Relaxed surfaces of Zr3CrN6 (Cmc21)

Miller indices refer to the conventional cell with roughly a = 8.5 Å, b = 10.8 Å, c = 5.2 Å. A slab's termination, or an adsorbate's site, needn't be the most stable one. Unless it was free, the lattice is the bulk crystal's, which may come from another functional.

A (110) slab (4 Cr, 24 N and 12 Zr atoms), relaxed in r2SCAN:
40
Lattice="5.2018 0 0 0 6.8674 0 0 0 27.729" pbc="T T F"
N 1.387 2.789 7.622
N 1.386 5.735 7.835
Zr 2.203 0.799 8.003
Cr 2.069 4.238 8.362
N 3.733 4.249 8.579
N 3.831 0.761 9.147
Zr 5.008 2.586 9.181
N 1.182 0.965 9.692
Zr 0.086 6 9.844
N 1.262 4.075 9.957
N 3.921 2.795 11.079
Zr 2.693 0.815 11.187
N 3.82 5.89 11.435
N 1.213 6.132 11.722
Zr 2.368 4.409 11.836
N 1.277 2.464 12.468
Cr 4.748 2.545 12.563
N 3.939 1.163 13.177
Zr 4.983 6.072 13.214
N 4.117 3.84 13.541
N 1.516 4.621 14.188
Zr 2.382 2.389 14.515
N 1.338 0.43 14.552
Cr 2.147 5.916 15.166
N 3.878 5.997 15.261
Zr 4.969 4.052 15.893
N 3.814 2.329 16.007
N 1.219 2.571 16.294
Zr 0.092 0.779 16.542
N 1.32 5.666 16.65
N 3.863 4.386 17.772
Zr 2.687 2.461 17.885
N 3.783 0.629 18.037
Zr 2.407 5.875 18.548
N 1.23 0.832 18.582
N 1.132 4.212 19.15
Cr 4.67 4.223 19.367
Zr 4.804 0.794 19.726
N 3.987 2.726 19.894
N 3.988 5.672 20.107
